Relaxed structures from a DFT study of these cases:
- the reaction Al* + NH3(g) → Al(NH3)* at a top Al atom (originally bonded to 3 F and 3 O) on fluorinated α-Al2O3(0001), with 10.2 F per nm²
- the reaction Al(NH3)* + 3 F* → Al vacancy + AlF3(NH3)(g) at a top Al atom (originally bonded to 3 F and 3 O) on fluorinated α-Al2O3(0001), with 10.2 F per nm²
- the reaction Al* + 3 F* → Al vacancy + AlF3(g) at a top Al atom (originally bonded to 3 F and 3 O) on fluorinated α-Al2O3(0001), with 10.2 F per nm²
- the reaction Al* + 3 F* + NH3(g) → Al vacancy + AlF3(NH3)(g) at a top Al atom (originally bonded to 3 F and 3 O) on fluorinated α-Al2O3(0001), with 10.2 F per nm²
- a top Al atom (originally bonded to 3 F and 3 O) carrying 1 NH3 on fluorinated α-Al2O3(0001), with 10.2 F per nm²

They can include metastable forms and reference structures, such as a clean host or a free molecule. Learned potentials proposed many of the starting structures, and made any amorphous part.

A slab (Al56F28H3NO70), relaxed in r2SCAN+rVV10 with the first 42 atoms held:
158
Lattice="12.5758 0 0 -6.2879 10.891 0 0 0 30" pbc="T T F"
F 8.126 1.446 6.001
F 3.639 3.002 6.001
F -0.848 4.56 6
F 7.23 6.113 6.001
F 2.74 7.672 6
F -1.755 9.225 6
F 6.331 10.783 6
Al 0.031 0.167 7.603
Al 8.114 1.724 7.604
Al 3.624 3.28 7.603
Al -0.867 4.836 7.604
Al 7.217 6.391 7.604
Al 2.726 7.947 7.604
Al -1.766 9.503 7.603
F 8.436 0.029 8.319
F 3.944 1.584 8.319
F -0.547 3.14 8.318
F 7.538 4.697 8.318
F 3.046 6.253 8.318
F -1.445 7.808 8.318
F 6.639 9.364 8.318
O 11.106 0.622 8.385
O 1.325 1.072 8.357
O 6.614 2.178 8.385
O 9.409 2.628 8.357
O 2.123 3.734 8.385
O 4.918 4.184 8.357
O -2.368 5.29 8.385
O 0.427 5.74 8.357
O 5.716 6.846 8.385
O -4.065 7.295 8.357
O 1.225 8.402 8.385
O 4.02 8.852 8.357
O -3.267 9.957 8.384
O -0.472 10.407 8.357
Al 5.508 1.033 9.221
Al 1.017 2.589 9.221
Al 9.102 4.145 9.221
Al 4.61 5.701 9.221
Al 0.118 7.257 9.221
Al -4.372 8.813 9.221
Al 3.712 10.369 9.221
Al 2.664 0.472 9.543
Al 10.744 2.024 9.546
Al 6.255 3.581 9.545
Al 1.765 5.137 9.54
Al -2.728 6.691 9.542
Al 5.36 8.25 9.541
Al 0.867 9.808 9.541
O 4.29 0.107 10.466
O 6.815 0.522 10.489
O 9.606 0.898 10.474
O -0.203 1.665 10.469
O 2.321 2.085 10.486
O 5.12 2.454 10.465
O 7.881 3.222 10.47
O 10.406 3.635 10.487
O 0.627 4.012 10.467
O 3.386 4.785 10.456
O 5.918 5.2 10.481
O 8.713 5.567 10.47
O -1.101 6.331 10.468
O 1.422 6.75 10.489
O 4.223 7.128 10.467
O 6.986 7.89 10.469
O -3.067 8.305 10.488
O -0.269 8.678 10.466
O 2.492 9.445 10.47
O 5.018 9.861 10.489
O -4.761 10.235 10.468
Al 0.015 0.011 11.294
Al 8.092 1.567 11.313
Al 3.612 3.13 11.296
Al -0.886 4.672 11.291
Al 7.202 6.229 11.298
Al 2.711 7.79 11.291
Al -1.777 9.346 11.285
Al 5.374 1.034 11.829
Al 0.891 2.583 11.821
Al 8.956 4.135 11.829
Al 4.483 5.704 11.813
Al -0.01 7.25 11.814
Al -4.505 8.811 11.818
Al 3.575 10.368 11.822
O 11.151 0.511 12.632
O 3.856 1.693 12.63
O 6.672 2.056 12.628
O 2.171 3.624 12.63
O 4.688 4.066 12.612
O -2.321 5.176 12.629
O 2.969 6.368 12.643
O 5.768 6.748 12.631
O -1.522 7.914 12.645
O 1.272 8.29 12.632
O -3.22 9.853 12.632
O 8.354 0.133 12.672
O 1.104 0.927 12.654
O 9.186 2.481 12.655
O -0.625 3.246 12.652
O 7.448 4.803 12.662
O 0.205 5.595 12.653
O 8.292 7.155 12.652
O 3.799 8.713 12.653
O 6.562 9.473 12.657
O -0.694 10.262 12.654
Al 2.75 0.583 13.588
Al 10.802 2.122 13.576
Al 6.284 3.664 13.618
Al 1.845 5.227 13.563
Al -2.659 6.786 13.565
Al 5.426 8.348 13.584
Al 0.932 9.9 13.585
Al 12.462 0.009 13.885
Al 7.928 1.551 13.923
Al 3.507 3.115 13.896
Al -1.012 4.658 13.883
Al 7.072 6.227 13.89
Al 2.591 7.779 13.88
Al -1.915 9.349 13.867
F 5.074 2.674 14.644
O 2.374 1.979 14.733
O 10.457 3.528 14.738
O 5.968 5.114 14.747
O 1.486 6.633 14.731
O -2.997 8.192 14.727
O 5.069 9.756 14.744
O 6.855 0.383 14.792
F 9.527 1.004 14.82
O -0.427 1.519 14.763
O 7.671 3.079 14.771
F 0.546 4.12 14.819
O 3.166 4.64 14.755
F 8.645 5.685 14.804
O -1.322 6.171 14.765
F 4.152 7.237 14.798
O 6.78 7.752 14.776
F -0.341 8.767 14.782
O 2.271 9.28 14.772
F -4.843 10.348 14.816
O -2.215 10.844 14.785
Al 0.872 2.426 15.504
Al 8.955 3.988 15.51
Al 4.462 5.528 15.52
Al -0.02 7.078 15.461
Al -4.494 8.665 15.489
Al 3.56 10.205 15.504
Al 5.397 0.584 15.796
F 5.284 1.811 16.911
F 0.845 2.647 17.121
F 8.961 4.275 17.118
F 4.421 5.851 17.119
F -0.047 7.454 17.068
F -4.322 8.984 17.091
F 3.487 10.441 17.12
H -0.437 9.256 17.257
N -0.942 10.145 17.274
H -1.916 9.9 17.457
H -0.63 10.652 18.099

A slab (Al56F28H3NO70), relaxed in r2SCAN+rVV10 with the first 42 atoms held:
158
Lattice="12.5758 0 0 -6.2879 10.891 0 0 0 30" pbc="T T F"
F 8.126 1.446 6.001
F 3.639 3.002 6.001
F -0.848 4.56 6
F 7.23 6.113 6.001
F 2.74 7.672 6
F -1.755 9.225 6
F 6.331 10.783 6
Al 0.031 0.167 7.603
Al 8.114 1.724 7.604
Al 3.624 3.28 7.603
Al -0.867 4.836 7.604
Al 7.217 6.391 7.604
Al 2.726 7.947 7.604
Al -1.766 9.503 7.603
F 8.436 0.029 8.319
F 3.944 1.584 8.319
F -0.547 3.14 8.318
F 7.538 4.697 8.318
F 3.046 6.253 8.318
F -1.445 7.808 8.318
F 6.639 9.364 8.318
O 11.106 0.622 8.385
O 1.325 1.072 8.357
O 6.614 2.178 8.385
O 9.409 2.628 8.357
O 2.123 3.734 8.385
O 4.918 4.184 8.357
O -2.368 5.29 8.385
O 0.427 5.74 8.357
O 5.716 6.846 8.385
O -4.065 7.295 8.357
O 1.225 8.402 8.385
O 4.02 8.852 8.357
O -3.267 9.957 8.384
O -0.472 10.407 8.357
Al 5.508 1.033 9.221
Al 1.017 2.589 9.221
Al 9.102 4.145 9.221
Al 4.61 5.701 9.221
Al 0.118 7.257 9.221
Al -4.372 8.813 9.221
Al 3.712 10.369 9.221
Al 2.664 0.471 9.544
Al 10.745 2.025 9.545
Al 6.255 3.58 9.544
Al 1.764 5.137 9.54
Al -2.728 6.692 9.543
Al 5.359 8.25 9.541
Al 0.866 9.806 9.542
O 4.29 0.107 10.468
O 6.814 0.523 10.487
O 9.609 0.9 10.472
O -0.202 1.664 10.471
O 2.321 2.083 10.485
O 5.119 2.454 10.464
O 7.881 3.221 10.47
O 10.404 3.635 10.488
O 0.624 4.011 10.466
O 3.386 4.784 10.457
O 5.918 5.198 10.481
O 8.711 5.566 10.469
O -1.102 6.331 10.467
O 1.422 6.749 10.488
O 4.22 7.127 10.466
O 6.985 7.891 10.468
O -3.068 8.307 10.489
O -0.27 8.678 10.465
O 2.495 9.445 10.469
O 5.019 9.862 10.49
O -4.76 10.236 10.469
Al 0.019 0.011 11.298
Al 8.094 1.565 11.304
Al 3.609 3.128 11.291
Al -0.887 4.673 11.293
Al 7.201 6.231 11.294
Al 2.708 7.79 11.294
Al -1.777 9.346 11.293
Al 5.374 1.03 11.831
Al 0.887 2.583 11.823
Al 8.956 4.137 11.826
Al 4.478 5.705 11.81
Al -0.013 7.251 11.817
Al -4.499 8.812 11.82
Al 3.581 10.367 11.822
O 11.155 0.514 12.635
O 3.86 1.697 12.637
O 6.665 2.061 12.627
O 2.166 3.625 12.627
O 4.686 4.063 12.613
O -2.327 5.177 12.631
O 0.2 5.593 12.646
O 2.971 6.367 12.649
O 5.762 6.746 12.626
O 8.29 7.149 12.649
O -1.527 7.915 12.642
O 1.279 8.29 12.62
O -3.217 9.853 12.637
O 8.357 0.135 12.658
O 1.108 0.931 12.66
O 9.181 2.485 12.661
O -0.629 3.247 12.657
O 7.448 4.798 12.663
O 3.804 8.708 12.656
O 6.567 9.479 12.653
O -0.692 10.26 12.652
Al 2.759 0.58 13.596
Al 10.804 2.122 13.582
Al 6.276 3.663 13.605
Al 1.83 5.235 13.564
Al -2.657 6.792 13.571
Al 5.433 8.356 13.571
Al 0.938 9.893 13.576
Al 12.47 0.012 13.892
Al 7.935 1.552 13.903
Al 3.498 3.119 13.883
Al -1.017 4.671 13.887
Al 7.069 6.228 13.881
Al 2.58 7.775 13.888
Al -1.916 9.338 13.886
O 2.381 1.982 14.739
F 5.051 2.704 14.698
O 10.454 3.533 14.745
O 3.151 4.639 14.746
O 5.966 5.112 14.737
O 1.465 6.638 14.721
O -3.02 8.192 14.73
O 5.07 9.757 14.738
O 6.878 0.387 14.765
F 9.533 1.013 14.805
O -0.424 1.523 14.771
O 7.648 3.066 14.786
F 0.539 4.121 14.819
F 8.632 5.676 14.823
O -1.327 6.185 14.758
O 6.765 7.747 14.756
F -0.335 8.752 14.768
O 2.28 9.285 14.762
F -4.837 10.348 14.823
O -2.202 10.852 14.784
F 4.131 7.224 14.855
Al 0.876 2.435 15.5
Al 8.947 3.987 15.497
Al 4.451 5.526 15.494
Al -0.029 7.082 15.52
Al -4.517 8.65 15.509
Al 3.561 10.21 15.501
Al 5.459 0.406 15.816
H 6.228 2.609 16.823
F -0.738 10.128 16.993
N 5.542 1.901 17.088
F 0.934 2.657 17.118
F 8.82 4.151 17.12
F 4.475 5.531 17.131
F -0.002 7.19 17.143
F -4.545 8.879 17.124
F 3.516 10.489 17.11
H 4.668 2.398 17.251
H 5.827 1.511 17.985

A slab (Al56F28H3NO70), relaxed in r2SCAN+rVV10 with the first 42 atoms held:
158
Lattice="12.5758 0 0 -6.2879 10.891 0 0 0 30" pbc="T T F"
F 8.126 1.446 6.001
F 3.639 3.002 6.001
F -0.848 4.56 6
F 7.23 6.113 6.001
F 2.74 7.672 6
F -1.755 9.225 6
F 6.331 10.783 6
Al 0.031 0.167 7.603
Al 8.114 1.724 7.604
Al 3.624 3.28 7.603
Al -0.867 4.836 7.604
Al 7.217 6.391 7.604
Al 2.726 7.947 7.604
Al -1.766 9.503 7.603
F 8.436 0.029 8.319
F 3.944 1.584 8.319
F -0.547 3.14 8.318
F 7.538 4.697 8.318
F 3.046 6.253 8.318
F -1.445 7.808 8.318
F 6.639 9.364 8.318
O 11.106 0.622 8.385
O 1.325 1.072 8.357
O 6.614 2.178 8.385
O 9.409 2.628 8.357
O 2.123 3.734 8.385
O 4.918 4.184 8.357
O -2.368 5.29 8.385
O 0.427 5.74 8.357
O 5.716 6.846 8.385
O -4.065 7.295 8.357
O 1.225 8.402 8.385
O 4.02 8.852 8.357
O -3.267 9.957 8.384
O -0.472 10.407 8.357
Al 5.508 1.033 9.221
Al 1.017 2.589 9.221
Al 9.102 4.145 9.221
Al 4.61 5.701 9.221
Al 0.118 7.257 9.221
Al -4.372 8.813 9.221
Al 3.712 10.369 9.221
Al 2.672 0.476 9.541
Al 10.751 2.032 9.536
Al 6.249 3.584 9.545
Al -2.726 6.693 9.538
Al 5.358 8.246 9.538
Al 0.868 9.805 9.539
Al 1.764 5.133 9.552
O 4.301 0.104 10.471
O 6.816 0.519 10.488
O 9.617 0.904 10.471
O -0.203 1.669 10.467
O 2.324 2.082 10.492
O 5.125 2.452 10.475
O 7.876 3.23 10.452
O 10.414 3.643 10.485
O 0.623 4.009 10.484
O 3.383 4.779 10.466
O 5.912 5.199 10.471
O 8.714 5.573 10.47
O -1.108 6.336 10.47
O 1.419 6.751 10.489
O 4.218 7.126 10.467
O 6.987 7.893 10.46
O -3.062 8.305 10.482
O -0.265 8.683 10.475
O 2.497 9.44 10.465
O 5.019 9.864 10.488
O -4.749 10.241 10.468
Al 0.031 0.015 11.281
Al 8.083 1.576 11.283
Al 3.611 3.124 11.329
Al -0.893 4.687 11.314
Al 7.183 6.232 11.295
Al 2.711 7.776 11.299
Al -1.778 9.343 11.286
Al 5.388 1.043 11.846
Al 0.902 2.605 11.838
Al 8.936 4.187 11.81
Al 4.463 5.691 11.827
Al -0.006 7.237 11.823
Al -4.485 8.797 11.809
Al 3.591 10.354 11.793
O 8.385 0.142 12.634
O 11.198 0.506 12.619
O 3.874 1.67 12.647
O 9.169 2.535 12.586
O 4.696 4.058 12.623
O 7.425 4.812 12.634
O 0.199 5.592 12.636
O 5.765 6.742 12.613
O 8.306 7.153 12.629
O 1.283 8.297 12.632
O 3.801 8.712 12.65
O 6.582 9.474 12.625
O -3.186 9.843 12.611
O 1.081 0.958 12.667
O 6.696 2.044 12.652
O -0.632 3.208 12.697
O 2.19 3.601 12.661
O -2.311 5.13 12.675
O 2.955 6.358 12.666
O -1.51 7.906 12.66
O -0.67 10.276 12.704
Al 10.71 2.093 13.395
Al 2.713 0.545 13.528
Al 5.452 8.326 13.546
Al 0.97 9.898 13.522
Al 6.277 3.673 13.644
Al -2.668 6.767 13.615
Al 1.807 5.192 13.66
Al 8.045 1.627 13.899
Al -0.953 4.644 13.943
Al 7.098 6.237 13.881
Al 2.599 7.77 13.895
Al -1.872 9.306 13.875
Al 6.222 10.85 13.887
Al 3.536 3.104 13.951
F 7.019 0.401 14.707
O 9.672 1.116 14.683
F 5.102 2.736 14.719
O 7.693 3.146 14.746
F 8.671 5.681 14.705
O 6.797 7.774 14.724
O -3.004 8.225 14.735
O 5.086 9.712 14.694
F -2.231 10.792 14.716
O 2.503 1.914 14.765
F 0.58 4.266 14.769
O 3.191 4.65 14.779
O 5.992 5.15 14.757
O -1.321 6.183 14.775
O 1.479 6.686 14.753
F 4.153 7.246 14.818
F -0.331 8.823 14.838
O 2.282 9.315 14.783
O 10.532 3.452 14.897
O -4.811 10.503 14.874
O -0.373 1.396 15.106
Al 3.594 10.324 15.287
Al 4.48 5.549 15.517
Al -0.034 7.102 15.508
Al -4.525 8.768 15.458
Al 8.906 3.986 15.688
Al 1.31 1.218 15.762
Al 10.717 1.933 16.087
F 10.367 0.196 16.812
F 9.169 2.506 16.773
F 9.129 4.967 17.012
F 4.434 5.803 17.136
F -0.046 7.274 17.138
F -4.544 8.934 17.097
F 1.335 1.422 17.402
N -1.029 2.736 17.682
H -1.166 3.748 17.674
H -0.039 2.532 17.841
H 11.042 2.406 18.502

A slab (Al56F28H3NO70), relaxed in r2SCAN+rVV10 with the first 42 atoms held:
158
Lattice="12.5758 0 0 -6.2879 10.891 0 0 0 30" pbc="T T F"
F 8.126 1.446 6.001
F 3.639 3.002 6.001
F -0.848 4.56 6
F 7.23 6.113 6.001
F 2.74 7.672 6
F -1.755 9.225 6
F 6.331 10.783 6
Al 0.031 0.167 7.603
Al 8.114 1.724 7.604
Al 3.624 3.28 7.603
Al -0.867 4.836 7.604
Al 7.217 6.391 7.604
Al 2.726 7.947 7.604
Al -1.766 9.503 7.603
F 8.436 0.029 8.319
F 3.944 1.584 8.319
F -0.547 3.14 8.318
F 7.538 4.697 8.318
F 3.046 6.253 8.318
F -1.445 7.808 8.318
F 6.639 9.364 8.318
O 11.106 0.622 8.385
O 1.325 1.072 8.357
O 6.614 2.178 8.385
O 9.409 2.628 8.357
O 2.123 3.734 8.385
O 4.918 4.184 8.357
O -2.368 5.29 8.385
O 0.427 5.74 8.357
O 5.716 6.846 8.385
O -4.065 7.295 8.357
O 1.225 8.402 8.385
O 4.02 8.852 8.357
O -3.267 9.957 8.384
O -0.472 10.407 8.357
Al 5.508 1.033 9.221
Al 1.017 2.589 9.221
Al 9.102 4.145 9.221
Al 4.61 5.701 9.221
Al 0.118 7.257 9.221
Al -4.372 8.813 9.221
Al 3.712 10.369 9.221
Al 2.669 0.477 9.544
Al 10.75 2.027 9.541
Al 6.249 3.581 9.548
Al 1.768 5.134 9.548
Al -2.729 6.695 9.535
Al 5.357 8.248 9.542
Al 0.87 9.807 9.537
O 4.298 0.106 10.467
O 6.815 0.521 10.484
O 9.619 0.907 10.475
O -0.203 1.67 10.472
O 2.323 2.08 10.491
O 5.124 2.452 10.475
O 7.878 3.229 10.462
O 10.409 3.646 10.485
O 0.624 4.007 10.48
O 3.386 4.777 10.465
O 5.918 5.198 10.478
O 8.713 5.573 10.476
O -1.113 6.334 10.462
O 1.422 6.748 10.477
O 4.221 7.123 10.464
O 6.988 7.892 10.467
O -3.066 8.304 10.485
O -0.269 8.682 10.464
O 2.5 9.443 10.458
O 5.022 9.867 10.491
O -4.753 10.241 10.473
Al 0.028 0.018 11.296
Al 8.085 1.571 11.299
Al 3.606 3.121 11.329
Al -0.89 4.682 11.284
Al 7.185 6.233 11.298
Al 2.712 7.78 11.292
Al -1.779 9.348 11.279
Al 5.392 1.044 11.843
Al 8.94 4.173 11.81
Al 4.467 5.692 11.826
Al -0.003 7.243 11.801
Al -4.493 8.803 11.816
Al 3.596 10.357 11.804
Al 0.884 2.604 11.851
O 8.375 0.141 12.613
O 11.2 0.513 12.639
O 3.878 1.669 12.648
O 9.177 2.539 12.617
O 4.703 4.056 12.621
O 0.192 5.596 12.6
O 5.765 6.749 12.618
O -1.507 7.912 12.639
O 1.283 8.283 12.595
O 3.808 8.708 12.638
O 6.582 9.48 12.642
O -3.188 9.843 12.612
O 1.086 0.963 12.679
O 6.7 2.041 12.653
O -0.665 3.202 12.702
O 2.195 3.594 12.656
O 7.448 4.811 12.672
O -2.335 5.146 12.691
O 2.958 6.355 12.658
O 8.305 7.148 12.652
O -0.674 10.272 12.684
Al 2.719 0.546 13.526
Al 10.687 2.055 13.493
Al 0.97 9.88 13.503
Al 6.275 3.654 13.639
Al 1.829 5.194 13.645
Al -2.644 6.801 13.581
Al 5.43 8.357 13.576
Al 8.057 1.572 13.92
Al -0.923 4.694 13.871
Al 7.067 6.251 13.879
Al 2.592 7.772 13.882
Al -1.861 9.312 13.871
Al 6.219 10.87 13.912
Al 3.543 3.101 13.956
F 6.975 0.378 14.685
O 9.631 1.119 14.748
F 5.11 2.729 14.718
F 0.599 4.26 14.67
O 1.474 6.676 14.734
O 6.787 7.779 14.737
O -3.004 8.222 14.719
O 2.259 9.312 14.704
O 5.066 9.764 14.715
F -2.226 10.787 14.717
O 2.544 1.9 14.795
O 7.683 3.094 14.764
O 3.204 4.652 14.772
O 6 5.138 14.762
O -1.319 6.194 14.759
F 4.157 7.25 14.808
F -0.335 8.811 14.806
O -2.016 3.511 14.909
F 8.651 5.69 14.87
O -4.806 10.496 14.884
O -0.281 1.494 15.103
Al 3.528 10.333 15.347
Al 8.909 4.035 15.483
Al 4.484 5.551 15.523
Al -0.021 7.096 15.522
Al -4.521 8.766 15.454
Al 1.385 1.176 15.809
Al -1.082 2.641 16.225
F -0.18 3.779 17.007
F 3.495 10.348 17.021
F 9.107 4.03 17.123
F 4.482 5.8 17.139
F -0.073 7.377 17.129
F -4.493 8.888 17.095
F 1.131 1.274 17.431
H 10.274 0.899 17.66
N 10.726 1.82 17.774
H 10.061 2.465 18.199
H 11.501 1.704 18.427

A slab (Al56F28H3NO70), relaxed in r2SCAN+rVV10 with the first 42 atoms held:
158
Lattice="12.5758 0 0 -6.2879 10.891 0 0 0 30" pbc="T T F"
F 8.126 1.446 6.001
F 3.639 3.002 6.001
F -0.848 4.56 6
F 7.23 6.113 6.001
F 2.74 7.672 6
F -1.755 9.225 6
F 6.331 10.783 6
Al 0.031 0.167 7.603
Al 8.114 1.724 7.604
Al 3.624 3.28 7.603
Al -0.867 4.836 7.604
Al 7.217 6.391 7.604
Al 2.726 7.947 7.604
Al -1.766 9.503 7.603
F 8.436 0.029 8.319
F 3.944 1.584 8.319
F -0.547 3.14 8.318
F 7.538 4.697 8.318
F 3.046 6.253 8.318
F -1.445 7.808 8.318
F 6.639 9.364 8.318
O 11.106 0.622 8.385
O 1.325 1.072 8.357
O 6.614 2.178 8.385
O 9.409 2.628 8.357
O 2.123 3.734 8.385
O 4.918 4.184 8.357
O -2.368 5.29 8.385
O 0.427 5.74 8.357
O 5.716 6.846 8.385
O -4.065 7.295 8.357
O 1.225 8.402 8.385
O 4.02 8.852 8.357
O -3.267 9.957 8.384
O -0.472 10.407 8.357
Al 5.508 1.033 9.221
Al 1.017 2.589 9.221
Al 9.102 4.145 9.221
Al 4.61 5.701 9.221
Al 0.118 7.257 9.221
Al -4.372 8.813 9.221
Al 3.712 10.369 9.221
Al 2.667 0.476 9.544
Al 10.75 2.027 9.541
Al 6.249 3.581 9.548
Al 1.77 5.135 9.543
Al -2.729 6.694 9.537
Al 5.358 8.248 9.542
Al 0.869 9.808 9.536
O 4.297 0.106 10.467
O 6.816 0.52 10.488
O 9.617 0.907 10.477
O -0.204 1.667 10.467
O 2.322 2.08 10.49
O 5.123 2.452 10.476
O 7.877 3.229 10.466
O 10.406 3.646 10.486
O 0.627 4.009 10.471
O 3.388 4.779 10.462
O 5.92 5.197 10.482
O 8.711 5.573 10.478
O -1.113 6.334 10.46
O 1.423 6.749 10.474
O 4.223 7.124 10.464
O 6.989 7.89 10.473
O -3.068 8.302 10.488
O -0.271 8.683 10.463
O 2.499 9.444 10.459
O 5.022 9.868 10.492
O -4.754 10.24 10.474
Al 0.028 0.019 11.3
Al 8.084 1.572 11.301
Al 3.605 3.123 11.327
Al -0.884 4.677 11.282
Al 7.186 6.232 11.304
Al 2.712 7.779 11.288
Al -1.781 9.35 11.279
Al 5.385 1.046 11.846
Al 0.893 2.604 11.841
Al 8.946 4.171 11.812
Al 4.467 5.692 11.825
Al -0.004 7.244 11.796
Al -4.497 8.803 11.821
Al 3.595 10.356 11.804
O 8.382 0.143 12.631
O 11.187 0.512 12.644
O 9.177 2.529 12.625
O 2.198 3.602 12.645
O 4.704 4.056 12.62
O 0.194 5.603 12.597
O 5.768 6.744 12.621
O -1.505 7.92 12.637
O 1.279 8.285 12.588
O 3.806 8.706 12.634
O 6.574 9.48 12.646
O -3.195 9.846 12.616
O 1.074 0.964 12.676
O 3.869 1.669 12.65
O 6.698 2.038 12.655
O -0.647 3.212 12.668
O 7.458 4.806 12.693
O -2.334 5.156 12.684
O 2.958 6.356 12.654
O 8.307 7.141 12.665
O -0.68 10.275 12.687
Al 2.699 0.551 13.539
Al 10.715 2.07 13.483
Al 0.96 9.876 13.5
Al 6.264 3.649 13.64
Al 1.827 5.197 13.642
Al -2.63 6.808 13.569
Al 5.426 8.351 13.578
Al 8.056 1.562 13.924
Al -0.908 4.688 13.867
Al 7.065 6.247 13.893
Al 2.588 7.773 13.874
Al -1.87 9.322 13.874
Al 6.197 10.868 13.924
Al 3.533 3.105 13.951
F 6.97 0.373 14.688
F 5.096 2.726 14.717
F 0.611 4.271 14.668
O 1.472 6.682 14.731
O 6.786 7.781 14.739
O -3.01 8.222 14.718
O 2.246 9.311 14.691
O 5.045 9.753 14.718
F -2.242 10.795 14.721
O 9.634 1.142 14.823
O 2.51 1.922 14.781
O 7.653 3.075 14.775
O -2.018 3.501 14.785
O 3.202 4.657 14.768
O 5.992 5.134 14.766
O -1.324 6.189 14.757
F 4.153 7.251 14.803
F -0.344 8.813 14.807
O -4.827 10.519 14.89
F 8.634 5.645 14.983
O -0.357 1.48 15.101
Al 8.944 3.967 15.412
Al 3.509 10.312 15.36
Al 4.477 5.556 15.522
Al -0.026 7.096 15.516
Al -4.527 8.786 15.452
Al 1.316 1.25 15.793
Al -1.403 2.502 16.263
F 9.466 3.418 16.946
F -0.337 3.59 16.937
F 3.427 10.214 17.027
F 4.477 5.824 17.136
F -0.082 7.366 17.126
F -4.504 8.841 17.097
F 1.273 1.175 17.436
H 10.492 0.561 17.834
N 11.048 1.424 17.87
H -0.568 1.18 18.127
H 10.686 2.013 18.616
